Relaxed structures from a DFT study of an adlayer of SiCl on Si-terminated tetragonal WSi2(112)

They can include metastable forms and reference structures, such as a clean host or a free molecule. Learned potentials proposed many of the starting structures, and made any amorphous part.

A slab (Cl10Si70W24), relaxed in rev-vdW-DF2 with the first 48 atoms held:
104
Lattice="12.8777 0 0 -3.2607 9.6582 0 0 0 27.5" pbc="T T F"
Si 3.079 3.092 6
Si 9.518 3.092 6
Si -0.154 6.311 6
Si 6.285 6.311 6
Si 3.051 9.531 6
Si 9.49 9.531 6
Si 5.51 2.3 6.67
Si 11.949 2.3 6.67
Si 2.276 5.519 6.67
Si 8.715 5.519 6.67
Si -0.957 8.739 6.67
Si 5.482 8.739 6.67
W 1.479 1.485 7.322
W 7.918 1.485 7.322
W 4.685 4.705 7.322
W 11.124 4.705 7.322
W 1.451 7.924 7.322
W 7.89 7.924 7.322
Si 3.887 0.671 7.973
Si 10.326 0.671 7.973
Si 0.654 3.89 7.973
Si 7.093 3.89 7.973
Si 3.86 7.109 7.973
Si 10.299 7.109 7.973
Si 3.085 3.098 8.643
Si 9.524 3.098 8.643
Si -0.148 6.317 8.643
Si 6.29 6.317 8.643
Si 3.057 9.537 8.643
Si 9.496 9.537 8.643
W 5.493 2.283 9.294
W 11.932 2.283 9.294
W 2.26 5.503 9.294
W 8.699 5.503 9.294
W -0.973 8.722 9.294
W 5.465 8.722 9.294
Si 1.462 1.468 9.946
Si 7.901 1.468 9.946
Si 4.668 4.688 9.946
Si 11.107 4.688 9.946
Si 1.435 7.907 9.946
Si 7.874 7.907 9.946
Si 3.893 0.676 10.616
Si 10.332 0.676 10.616
Si 0.66 3.896 10.616
Si 7.099 3.896 10.616
Si 3.866 7.115 10.616
Si 10.304 7.115 10.616
W 3.051 9.512 11.241
W 9.49 9.511 11.241
W 3.073 3.089 11.316
W 9.512 3.088 11.316
W -0.166 6.309 11.269
W 6.273 6.309 11.269
Si 5.508 2.277 11.919
Si 11.947 2.277 11.919
Si -0.954 8.737 11.915
Si 5.485 8.737 11.915
Si 2.262 5.514 11.987
Si 8.701 5.514 11.987
Si 4.714 4.655 12.611
Si 11.153 4.655 12.611
Si 1.443 1.456 12.659
Si 7.882 1.456 12.659
Si 1.419 7.873 12.716
Si 7.858 7.873 12.716
W 3.931 0.712 13.209
W 10.37 0.712 13.209
W 0.669 3.913 13.239
W 7.108 3.913 13.239
W 3.904 7.177 13.276
W 10.343 7.177 13.275
Si 3.016 9.51 13.749
Si 9.455 9.51 13.749
Si -0.257 6.199 13.828
Si 6.182 6.199 13.828
Si 3.005 3.007 13.941
Si 9.444 3.006 13.941
Si -0.492 2.054 14.639
Si 5.946 2.054 14.639
Si 2.888 5.235 14.587
Si 9.327 5.235 14.587
Si -0.442 8.449 14.609
Si 5.997 8.449 14.609
Si 2.723 1.11 15.493
Si 9.162 1.11 15.493
Si 0.857 5.037 15.705
Si 7.296 5.037 15.705
Si 3.168 7.885 15.725
Si 9.607 7.886 15.725
Si 0.53 0.578 16.247
Si 6.969 0.578 16.246
Si 0.879 7.373 16.259
Si 7.318 7.373 16.26
Cl 3.841 1.55 17.202
Cl 10.28 1.55 17.202
Cl 4.104 6.728 17.256
Cl 10.543 6.727 17.256
Cl 0.541 3.942 17.44
Cl 6.98 3.942 17.44
Cl 0.557 0.714 18.323
Cl 6.996 0.714 18.322
Cl 0.713 7.718 18.298
Cl 7.152 7.718 18.298

A slab (Cl10Si70W24), relaxed in rev-vdW-DF2 with the first 48 atoms held:
104
Lattice="12.8777 0 0 -3.2607 9.6582 0 0 0 27.5" pbc="T T F"
Si 3.079 3.092 6
Si 9.518 3.092 6
Si -0.154 6.311 6
Si 6.285 6.311 6
Si 3.051 9.531 6
Si 9.49 9.531 6
Si 5.51 2.3 6.67
Si 11.949 2.3 6.67
Si 2.276 5.519 6.67
Si 8.715 5.519 6.67
Si -0.957 8.739 6.67
Si 5.482 8.739 6.67
W 1.479 1.485 7.322
W 7.918 1.485 7.322
W 4.685 4.705 7.322
W 11.124 4.705 7.322
W 1.451 7.924 7.322
W 7.89 7.924 7.322
Si 3.887 0.671 7.973
Si 10.326 0.671 7.973
Si 0.654 3.89 7.973
Si 7.093 3.89 7.973
Si 3.86 7.109 7.973
Si 10.299 7.109 7.973
Si 3.085 3.098 8.643
Si 9.524 3.098 8.643
Si -0.148 6.317 8.643
Si 6.29 6.317 8.643
Si 3.057 9.537 8.643
Si 9.496 9.537 8.643
W 5.493 2.283 9.294
W 11.932 2.283 9.294
W 2.26 5.503 9.294
W 8.699 5.503 9.294
W -0.973 8.722 9.294
W 5.465 8.722 9.294
Si 1.462 1.468 9.946
Si 7.901 1.468 9.946
Si 4.668 4.688 9.946
Si 11.107 4.688 9.946
Si 1.435 7.907 9.946
Si 7.874 7.907 9.946
Si 3.893 0.676 10.616
Si 10.332 0.676 10.616
Si 0.66 3.896 10.616
Si 7.099 3.896 10.616
Si 3.866 7.115 10.616
Si 10.304 7.115 10.616
W 3.088 3.094 11.237
W 9.522 3.102 11.232
W -0.147 6.295 11.294
W 6.275 6.292 11.319
W 3.046 9.531 11.28
W 9.478 9.547 11.291
Si 2.249 5.502 11.898
Si -0.974 8.736 11.925
Si 5.461 2.276 11.978
Si 11.879 2.304 12.034
Si 8.705 5.461 11.981
Si 5.467 8.744 11.953
Si 7.956 1.528 12.544
Si 1.504 1.525 12.557
Si 4.789 4.643 12.584
Si 1.397 7.874 12.618
Si 11.128 4.692 12.667
Si 7.835 7.88 12.656
W 3.914 0.66 13.215
W 3.838 7.163 13.201
W 10.303 7.199 13.178
W 10.331 0.671 13.262
W 7.173 3.831 13.288
W 0.772 3.874 13.284
Si 2.946 9.479 13.823
Si -0.337 6.382 13.882
Si 9.378 9.519 13.851
Si 6.187 6.462 13.985
Si 2.977 4.913 14.233
Si 9.156 5.042 14.541
Si -1.24 8.982 14.624
Si 5.581 2.214 14.69
Si 2.659 2.355 14.661
Si 5.17 8.875 14.692
Si 8.89 2.231 14.758
Si -0.8 2.435 14.78
Si 0.899 5.232 15.438
Si 2.463 7.148 15.407
Si 9.027 7.203 15.439
Si 6.166 4.651 15.481
Si 7.37 8.902 15.462
Si 0.921 8.985 15.47
Si 0.943 1.24 15.924
Si 7.282 1.04 15.951
Si 10.343 3.533 15.982
Si 4.075 3.725 16.061
Cl 3.52 7.157 17.227
Cl 10.149 7.329 17.212
Cl 10.626 0.206 17.315
Cl 4.137 0.286 17.32
Cl 7.116 4.829 17.326
Cl 0.329 4.941 17.392
Cl 7.278 0.959 18.015
Cl 0.899 1.154 17.99
Cl 10.232 3.703 18.041
Cl 3.707 3.737 18.092

A slab (Cl10Si70W24), relaxed in rev-vdW-DF2 with the first 48 atoms held:
104
Lattice="12.8777 0 0 -3.2607 9.6582 0 0 0 27.5" pbc="T T F"
Si 3.079 3.092 6
Si 9.518 3.092 6
Si -0.154 6.311 6
Si 6.285 6.311 6
Si 3.051 9.531 6
Si 9.49 9.531 6
Si 5.51 2.3 6.67
Si 11.949 2.3 6.67
Si 2.276 5.519 6.67
Si 8.715 5.519 6.67
Si -0.957 8.739 6.67
Si 5.482 8.739 6.67
W 1.479 1.485 7.322
W 7.918 1.485 7.322
W 4.685 4.705 7.322
W 11.124 4.705 7.322
W 1.451 7.924 7.322
W 7.89 7.924 7.322
Si 3.887 0.671 7.973
Si 10.326 0.671 7.973
Si 0.654 3.89 7.973
Si 7.093 3.89 7.973
Si 3.86 7.109 7.973
Si 10.299 7.109 7.973
Si 3.085 3.098 8.643
Si 9.524 3.098 8.643
Si -0.148 6.317 8.643
Si 6.29 6.317 8.643
Si 3.057 9.537 8.643
Si 9.496 9.537 8.643
W 5.493 2.283 9.294
W 11.932 2.283 9.294
W 2.26 5.503 9.294
W 8.699 5.503 9.294
W -0.973 8.722 9.294
W 5.465 8.722 9.294
Si 1.462 1.468 9.946
Si 7.901 1.468 9.946
Si 4.668 4.688 9.946
Si 11.107 4.688 9.946
Si 1.435 7.907 9.946
Si 7.874 7.907 9.946
Si 3.893 0.676 10.616
Si 10.332 0.676 10.616
Si 0.66 3.896 10.616
Si 7.099 3.896 10.616
Si 3.866 7.115 10.616
Si 10.304 7.115 10.616
W 3.081 3.098 11.23
W 9.52 3.098 11.23
W -0.155 6.285 11.308
W 6.284 6.285 11.308
W 3.04 9.544 11.273
W 9.479 9.544 11.273
Si 2.262 5.469 11.947
Si 8.701 5.469 11.947
Si -0.96 8.733 11.931
Si 5.478 8.733 11.931
Si 5.445 2.311 11.978
Si 11.884 2.311 11.979
Si 1.507 1.527 12.549
Si 7.946 1.527 12.549
Si 1.411 7.864 12.636
Si 7.85 7.864 12.636
Si 4.689 4.695 12.674
Si 11.128 4.695 12.674
W 3.917 0.674 13.235
W 10.356 0.674 13.235
W 3.877 7.201 13.18
W 10.316 7.201 13.18
W 0.731 3.85 13.274
W 7.17 3.85 13.274
Si 2.953 9.485 13.807
Si 9.392 9.485 13.806
Si -0.25 6.48 13.982
Si 6.188 6.48 13.982
Si 2.697 5.077 14.47
Si 9.135 5.078 14.47
Si -1.242 8.981 14.641
Si 5.197 8.981 14.641
Si 5.613 2.245 14.702
Si 12.051 2.245 14.702
Si 2.659 2.403 14.663
Si 9.098 2.403 14.663
Si 2.625 7.225 15.438
Si 9.064 7.225 15.438
Si -0.3 4.668 15.467
Si 6.139 4.668 15.466
Si 0.935 8.884 15.452
Si 7.374 8.884 15.452
Si 0.986 1.215 15.929
Si 7.425 1.215 15.928
Si 4.026 3.827 16.06
Si 10.465 3.828 16.06
Cl 3.691 7.293 17.244
Cl 10.131 7.293 17.244
Cl 4.206 0.201 17.3
Cl 10.645 0.201 17.3
Cl 0.713 4.828 17.284
Cl 7.152 4.829 17.284
Cl 0.925 1.131 17.991
Cl 7.364 1.132 17.991
Cl 3.831 3.702 18.111
Cl 10.27 3.702 18.111

A slab (Cl12Si72W24), relaxed in rev-vdW-DF2 with the first 48 atoms held:
108
Lattice="12.8777 0 0 -3.2607 9.6582 0 0 0 27.5" pbc="T T F"
Si 3.079 3.092 6
Si 9.518 3.092 6
Si -0.154 6.311 6
Si 6.285 6.311 6
Si 3.051 9.531 6
Si 9.49 9.531 6
Si 5.51 2.3 6.67
Si 11.949 2.3 6.67
Si 2.276 5.519 6.67
Si 8.715 5.519 6.67
Si -0.957 8.739 6.67
Si 5.482 8.739 6.67
W 1.479 1.485 7.322
W 7.918 1.485 7.322
W 4.685 4.705 7.322
W 11.124 4.705 7.322
W 1.451 7.924 7.322
W 7.89 7.924 7.322
Si 3.887 0.671 7.973
Si 10.326 0.671 7.973
Si 0.654 3.89 7.973
Si 7.093 3.89 7.973
Si 3.86 7.109 7.973
Si 10.299 7.109 7.973
Si 3.085 3.098 8.643
Si 9.524 3.098 8.643
Si -0.148 6.317 8.643
Si 6.29 6.317 8.643
Si 3.057 9.537 8.643
Si 9.496 9.537 8.643
W 5.493 2.283 9.294
W 11.932 2.283 9.294
W 2.26 5.503 9.294
W 8.699 5.503 9.294
W -0.973 8.722 9.294
W 5.465 8.722 9.294
Si 1.462 1.468 9.946
Si 7.901 1.468 9.946
Si 4.668 4.688 9.946
Si 11.107 4.688 9.946
Si 1.435 7.907 9.946
Si 7.874 7.907 9.946
Si 3.893 0.676 10.616
Si 10.332 0.676 10.616
Si 0.66 3.896 10.616
Si 7.099 3.896 10.616
Si 3.866 7.115 10.616
Si 10.304 7.115 10.616
W 3.074 3.08 11.237
W 9.513 3.08 11.236
W -0.156 6.313 11.321
W 6.283 6.313 11.321
W 3.041 9.522 11.282
W 9.479 9.522 11.282
Si 5.5 2.288 11.925
Si 11.939 2.288 11.925
Si 2.252 5.515 11.93
Si 8.69 5.515 11.93
Si -0.952 8.715 11.951
Si 5.487 8.715 11.951
Si 4.665 4.688 12.635
Si 11.103 4.688 12.635
Si 1.453 1.459 12.664
Si 7.892 1.459 12.664
Si 1.431 7.901 12.653
Si 7.87 7.901 12.653
W 0.682 3.924 13.214
W 7.121 3.924 13.214
W 3.9 7.126 13.219
W 10.339 7.126 13.219
W 3.938 0.733 13.273
W 10.377 0.733 13.273
Si 3.04 3.073 13.721
Si 9.479 3.073 13.721
Si 3.004 9.383 13.942
Si 9.443 9.382 13.942
Si -0.309 6.214 14.094
Si 6.13 6.215 14.094
Si -0.504 2.009 14.62
Si 5.935 2.009 14.62
Si 2.572 5.253 14.595
Si 9.011 5.253 14.595
Si -0.961 8.896 14.655
Si 5.478 8.896 14.655
Si -0.502 4.226 15.534
Si 5.936 4.226 15.534
Si 2.778 7.549 15.512
Si 9.216 7.549 15.512
Si 3.299 1.587 15.691
Si 9.738 1.587 15.691
Si 0.499 7.57 15.974
Si 6.937 7.57 15.975
Si 1.013 0.856 16.071
Si 7.453 0.856 16.071
Si 3.706 3.926 16.236
Si 10.145 3.926 16.236
Cl 0.697 3.983 17.226
Cl 7.136 3.983 17.226
Cl 3.787 7.185 17.278
Cl 10.226 7.185 17.278
Cl 4.195 0.633 17.35
Cl 10.634 0.633 17.351
Cl 0.398 7.094 17.988
Cl 6.837 7.094 17.989
Cl 0.87 0.675 18.135
Cl 7.309 0.675 18.135
Cl 3.785 4.034 18.317
Cl 10.224 4.034 18.317

A slab (Cl12Si72W24), relaxed in rev-vdW-DF2 with the first 48 atoms held:
108
Lattice="12.8777 0 0 -3.2607 9.6582 0 0 0 27.5" pbc="T T F"
Si 3.079 3.092 6
Si 9.518 3.092 6
Si -0.154 6.311 6
Si 6.285 6.311 6
Si 3.051 9.531 6
Si 9.49 9.531 6
Si 5.51 2.3 6.67
Si 11.949 2.3 6.67
Si 2.276 5.519 6.67
Si 8.715 5.519 6.67
Si -0.957 8.739 6.67
Si 5.482 8.739 6.67
W 1.479 1.485 7.322
W 7.918 1.485 7.322
W 4.685 4.705 7.322
W 11.124 4.705 7.322
W 1.451 7.924 7.322
W 7.89 7.924 7.322
Si 3.887 0.671 7.973
Si 10.326 0.671 7.973
Si 0.654 3.89 7.973
Si 7.093 3.89 7.973
Si 3.86 7.109 7.973
Si 10.299 7.109 7.973
Si 3.085 3.098 8.643
Si 9.524 3.098 8.643
Si -0.148 6.317 8.643
Si 6.29 6.317 8.643
Si 3.057 9.537 8.643
Si 9.496 9.537 8.643
W 5.493 2.283 9.294
W 11.932 2.283 9.294
W 2.26 5.503 9.294
W 8.699 5.503 9.294
W -0.973 8.722 9.294
W 5.465 8.722 9.294
Si 1.462 1.468 9.946
Si 7.901 1.468 9.946
Si 4.668 4.688 9.946
Si 11.107 4.688 9.946
Si 1.435 7.907 9.946
Si 7.874 7.907 9.946
Si 3.893 0.676 10.616
Si 10.332 0.676 10.616
Si 0.66 3.896 10.616
Si 7.099 3.896 10.616
Si 3.866 7.115 10.616
Si 10.304 7.115 10.616
W 3.04 9.521 11.246
W 3.065 3.081 11.273
W 9.514 3.084 11.322
W -0.146 6.303 11.279
W 6.27 6.314 11.347
W 9.49 9.552 11.296
Si 5.507 2.275 11.938
Si 11.92 2.319 11.948
Si 2.27 5.515 11.92
Si 8.709 5.495 11.913
Si 5.461 8.74 11.918
Si -0.945 8.724 11.961
Si 7.909 7.916 12.424
Si 1.469 1.504 12.612
Si 7.906 1.467 12.652
Si 4.658 4.664 12.693
Si 11.093 4.701 12.688
Si 1.4 7.878 12.7
W 10.376 0.662 13.22
W 7.127 3.905 13.215
W 3.919 7.141 13.236
W 10.274 7.178 13.15
W 3.948 0.661 13.315
W 0.655 3.964 13.267
Si 3.028 9.482 13.731
Si 3.054 3.007 13.777
Si 9.481 9.585 13.831
Si -0.343 6.282 13.897
Si 9.51 3.007 14.032
Si 6.376 6.255 13.964
Si 9.068 5.389 14.525
Si 5.252 2.649 14.64
Si 1.948 6.032 14.587
Si 5.223 9.136 14.613
Si 12.014 2.441 14.748
Si 7.573 8.262 14.777
Si -1.22 9.177 14.862
Si 7.51 2.673 15.501
Si 4.448 6.046 15.464
Si 1.704 3.556 15.625
Si 1.536 9.561 15.758
Si 0.891 1.325 16.064
Si 7.134 0.473 16.259
Si 3.968 3.892 16.27
Si 1.15 7.275 16.404
Si -1.196 7.448 16.615
Si 11.264 3.61 16.711
Si 10.076 5.658 16.661
Cl 8.206 8.348 16.756
Cl 7.201 3.934 17.134
Cl 5.172 7.038 17.156
Cl 3.913 0.878 17.427
Cl 0.084 4.268 17.843
Cl 10.218 2.268 17.891
Cl 0.487 1.025 18.067
Cl 7.415 0.462 18.314
Cl 4.021 3.985 18.349
Cl 2.028 7.018 18.267
Cl 9.297 5.734 18.591
Cl -1.207 7.982 18.638

A slab (Cl12Si72W24), relaxed in rev-vdW-DF2 with the first 48 atoms held:
108
Lattice="12.8777 0 0 -3.2607 9.6582 0 0 0 27.5" pbc="T T F"
Si 3.079 3.092 6
Si 9.518 3.092 6
Si -0.154 6.311 6
Si 6.285 6.311 6
Si 3.051 9.531 6
Si 9.49 9.531 6
Si 5.51 2.3 6.67
Si 11.949 2.3 6.67
Si 2.276 5.519 6.67
Si 8.715 5.519 6.67
Si -0.957 8.739 6.67
Si 5.482 8.739 6.67
W 1.479 1.485 7.322
W 7.918 1.485 7.322
W 4.685 4.705 7.322
W 11.124 4.705 7.322
W 1.451 7.924 7.322
W 7.89 7.924 7.322
Si 3.887 0.671 7.973
Si 10.326 0.671 7.973
Si 0.654 3.89 7.973
Si 7.093 3.89 7.973
Si 3.86 7.109 7.973
Si 10.299 7.109 7.973
Si 3.085 3.098 8.643
Si 9.524 3.098 8.643
Si -0.148 6.317 8.643
Si 6.29 6.317 8.643
Si 3.057 9.537 8.643
Si 9.496 9.537 8.643
W 5.493 2.283 9.294
W 11.932 2.283 9.294
W 2.26 5.503 9.294
W 8.699 5.503 9.294
W -0.973 8.722 9.294
W 5.465 8.722 9.294
Si 1.462 1.468 9.946
Si 7.901 1.468 9.946
Si 4.668 4.688 9.946
Si 11.107 4.688 9.946
Si 1.435 7.907 9.946
Si 7.874 7.907 9.946
Si 3.893 0.676 10.616
Si 10.332 0.676 10.616
Si 0.66 3.896 10.616
Si 7.099 3.896 10.616
Si 3.866 7.115 10.616
Si 10.304 7.115 10.616
W 3.071 3.084 11.24
W 6.273 6.303 11.243
W 3.042 9.517 11.24
W 9.512 3.089 11.325
W -0.16 6.307 11.282
W 9.489 9.54 11.348
Si 5.511 2.284 11.924
Si 2.268 5.522 11.937
Si 8.712 5.498 11.939
Si 5.473 8.725 11.92
Si 11.921 2.308 11.967
Si -0.979 8.746 11.973
Si 1.468 1.488 12.634
Si 7.91 1.468 12.649
Si 7.86 7.899 12.636
Si 4.649 4.678 12.659
Si 11.088 4.688 12.671
Si 1.409 7.902 12.673
W 10.355 0.685 13.223
W 7.126 3.921 13.212
W 10.321 7.157 13.234
W 3.941 0.72 13.258
W 0.696 3.97 13.266
W 3.913 7.136 13.259
Si 3.017 3.056 13.72
Si 6.217 6.264 13.741
Si 3.008 9.504 13.719
Si -0.277 6.271 13.911
Si 9.484 2.945 14.094
Si 9.39 9.384 14.105
Si -0.734 2.287 14.641
Si 5.162 2.807 14.647
Si 8.384 5.806 14.607
Si 5.161 9.116 14.61
Si 2.028 6.005 14.705
Si -0.922 8.911 14.761
Si 7.492 2.783 15.498
Si 10.615 6.044 15.512
Si 7.419 9.088 15.508
Si 4.825 0.197 15.714
Si 1.619 3.488 15.697
Si 4.602 6.343 15.704
Si 1.124 1.026 15.947
Si 10.868 3.776 16.012
Si 0.81 7.606 16.068
Si 6.971 6.893 16.236
Si 7.137 0.594 16.271
Si 3.923 4.088 16.262
Cl 10.439 0.663 17.158
Cl 7.232 3.981 17.189
Cl 10.315 7.146 17.235
Cl 3.863 0.979 17.432
Cl 0.577 4.117 17.425
Cl 3.764 7.336 17.381
Cl 0.641 0.665 17.934
Cl 10.314 3.672 18.008
Cl 0.541 7.298 18.098
Cl 7.315 0.762 18.337
Cl 4.056 4.074 18.341
Cl 7.154 7.01 18.309

A slab (Cl12Si72W24), relaxed in rev-vdW-DF2 with the first 48 atoms held:
108
Lattice="12.8777 0 0 -3.2607 9.6582 0 0 0 27.5" pbc="T T F"
Si 3.079 3.092 6
Si 9.518 3.092 6
Si -0.154 6.311 6
Si 6.285 6.311 6
Si 3.051 9.531 6
Si 9.49 9.531 6
Si 5.51 2.3 6.67
Si 11.949 2.3 6.67
Si 2.276 5.519 6.67
Si 8.715 5.519 6.67
Si -0.957 8.739 6.67
Si 5.482 8.739 6.67
W 1.479 1.485 7.322
W 7.918 1.485 7.322
W 4.685 4.705 7.322
W 11.124 4.705 7.322
W 1.451 7.924 7.322
W 7.89 7.924 7.322
Si 3.887 0.671 7.973
Si 10.326 0.671 7.973
Si 0.654 3.89 7.973
Si 7.093 3.89 7.973
Si 3.86 7.109 7.973
Si 10.299 7.109 7.973
Si 3.085 3.098 8.643
Si 9.524 3.098 8.643
Si -0.148 6.317 8.643
Si 6.29 6.317 8.643
Si 3.057 9.537 8.643
Si 9.496 9.537 8.643
W 5.493 2.283 9.294
W 11.932 2.283 9.294
W 2.26 5.503 9.294
W 8.699 5.503 9.294
W -0.973 8.722 9.294
W 5.465 8.722 9.294
Si 1.462 1.468 9.946
Si 7.901 1.468 9.946
Si 4.668 4.688 9.946
Si 11.107 4.688 9.946
Si 1.435 7.907 9.946
Si 7.874 7.907 9.946
Si 3.893 0.676 10.616
Si 10.332 0.676 10.616
Si 0.66 3.896 10.616
Si 7.099 3.896 10.616
Si 3.866 7.115 10.616
Si 10.304 7.115 10.616
W 9.506 3.083 11.243
W 6.276 6.299 11.239
W 3.044 9.523 11.24
W 3.073 3.087 11.281
W -0.156 6.322 11.349
W 9.485 9.528 11.326
Si 5.5 2.303 11.937
Si 11.945 2.279 11.938
Si 8.706 5.505 11.92
Si 5.483 8.723 11.924
Si 2.255 5.527 11.973
Si -0.985 8.747 11.967
Si 11.094 4.68 12.635
Si 1.442 7.928 12.633
Si 7.883 7.906 12.649
Si 1.444 1.47 12.671
Si 7.883 1.459 12.657
Si 4.641 4.681 12.675
W 10.359 0.701 13.213
W 0.677 3.937 13.235
W 10.327 7.123 13.221
W 3.93 0.75 13.267
W 7.147 3.916 13.258
W 3.913 7.157 13.258
Si 9.45 3.044 13.742
Si 6.241 6.284 13.718
Si 2.989 9.493 13.72
Si 2.957 3.055 13.911
Si -0.255 6.165 14.106
Si 9.456 9.382 14.094
Si 11.62 2.589 14.606
Si 8.394 5.899 14.61
Si -0.76 8.723 14.64
Si 5.135 9.243 14.647
Si 5.259 2.79 14.705
Si 2.313 5.69 14.76
Si 0.974 2.823 15.513
Si 10.652 5.869 15.507
Si 7.465 9.221 15.498
Si 4.852 0.264 15.699
Si 7.834 3.125 15.704
Si 4.802 6.638 15.716
Si 1.101 7.462 15.948
Si 1.219 0.553 16.007
Si 4.044 4.389 16.071
Si 10.206 3.674 16.236
Si 7.157 0.868 16.26
Si 7.112 7.032 16.274
Cl 10.465 0.761 17.188
Cl 0.673 3.922 17.238
Cl 10.415 7.099 17.159
Cl 3.817 0.894 17.429
Cl 6.998 4.119 17.383
Cl 3.836 7.417 17.433
Cl 0.615 7.101 17.934
Cl 0.667 0.448 18.004
Cl 3.775 4.079 18.1
Cl 7.292 0.855 18.339
Cl 10.389 3.79 18.308
Cl 7.292 7.202 18.34

A slab (Cl13Si73W24), relaxed in rev-vdW-DF2 with the first 48 atoms held:
110
Lattice="12.8777 0 0 -3.2607 9.6582 0 0 0 27.5" pbc="T T F"
Si 3.079 3.092 6
Si 9.518 3.092 6
Si -0.154 6.311 6
Si 6.285 6.311 6
Si 3.051 9.531 6
Si 9.49 9.531 6
Si 5.51 2.3 6.67
Si 11.949 2.3 6.67
Si 2.276 5.519 6.67
Si 8.715 5.519 6.67
Si -0.957 8.739 6.67
Si 5.482 8.739 6.67
W 1.479 1.485 7.322
W 7.918 1.485 7.322
W 4.685 4.705 7.322
W 11.124 4.705 7.322
W 1.451 7.924 7.322
W 7.89 7.924 7.322
Si 3.887 0.671 7.973
Si 10.326 0.671 7.973
Si 0.654 3.89 7.973
Si 7.093 3.89 7.973
Si 3.86 7.109 7.973
Si 10.299 7.109 7.973
Si 3.085 3.098 8.643
Si 9.524 3.098 8.643
Si -0.148 6.317 8.643
Si 6.29 6.317 8.643
Si 3.057 9.537 8.643
Si 9.496 9.537 8.643
W 5.493 2.283 9.294
W 11.932 2.283 9.294
W 2.26 5.503 9.294
W 8.699 5.503 9.294
W -0.973 8.722 9.294
W 5.465 8.722 9.294
Si 1.462 1.468 9.946
Si 7.901 1.468 9.946
Si 4.668 4.688 9.946
Si 11.107 4.688 9.946
Si 1.435 7.907 9.946
Si 7.874 7.907 9.946
Si 3.893 0.676 10.616
Si 10.332 0.676 10.616
Si 0.66 3.896 10.616
Si 7.099 3.896 10.616
Si 3.866 7.115 10.616
Si 10.304 7.115 10.616
W 6.273 6.303 11.233
W 3.043 9.528 11.235
W 3.077 3.083 11.322
W 9.51 3.077 11.254
W -0.162 6.315 11.341
W 9.481 9.526 11.298
Si 5.5 2.306 11.943
Si 11.943 2.273 11.937
Si 8.699 5.521 11.916
Si -0.966 8.741 11.937
Si 5.497 8.726 11.939
Si 2.248 5.519 11.971
Si 7.899 1.477 12.649
Si 4.653 4.693 12.641
Si 11.103 4.679 12.627
Si 1.435 7.928 12.635
Si 1.435 1.459 12.678
Si 7.882 7.929 12.713
W 0.662 3.926 13.227
W 7.138 3.935 13.244
W 10.338 7.125 13.203
W 3.896 7.162 13.236
W 3.929 0.719 13.272
W 10.378 0.693 13.291
Si 6.223 6.28 13.706
Si 3.035 9.512 13.691
Si 9.439 3.077 13.75
Si 9.559 9.502 13.905
Si 2.9 2.963 14.069
Si -0.188 6.235 14.059
Si 11.598 2.635 14.641
Si 8.359 6.028 14.629
Si -0.88 8.737 14.64
Si 5.324 2.725 14.685
Si 2.42 5.569 14.693
Si 5.15 9.271 14.688
Si 10.652 5.743 15.348
Si 4.838 0.115 15.599
Si 1.004 2.726 15.568
Si 7.809 3.156 15.694
Si 4.869 6.811 15.695
Si 7.681 9.636 15.749
Si 1.314 7.351 15.838
Si 4.184 4.417 16.008
Si 7.029 0.905 16.265
Si 10.171 3.643 16.299
Si 7.169 7.332 16.263
Si 0.104 0.831 16.721
Cl 0.708 4.182 17.036
Si -1.403 9.007 17.111
Cl 10.351 6.979 17.173
Cl 3.618 0.864 17.331
Cl 9.776 0.8 17.379
Cl 7.008 4.197 17.354
Cl 3.844 7.422 17.457
Cl 0.703 7.086 17.828
Cl 3.794 4.017 18.008
Cl 10.328 3.971 18.346
Cl 7.303 7.267 18.347
Cl 6.802 0.944 18.351
Cl -0.267 1.57 18.633
Cl -1.4 8.856 19.226
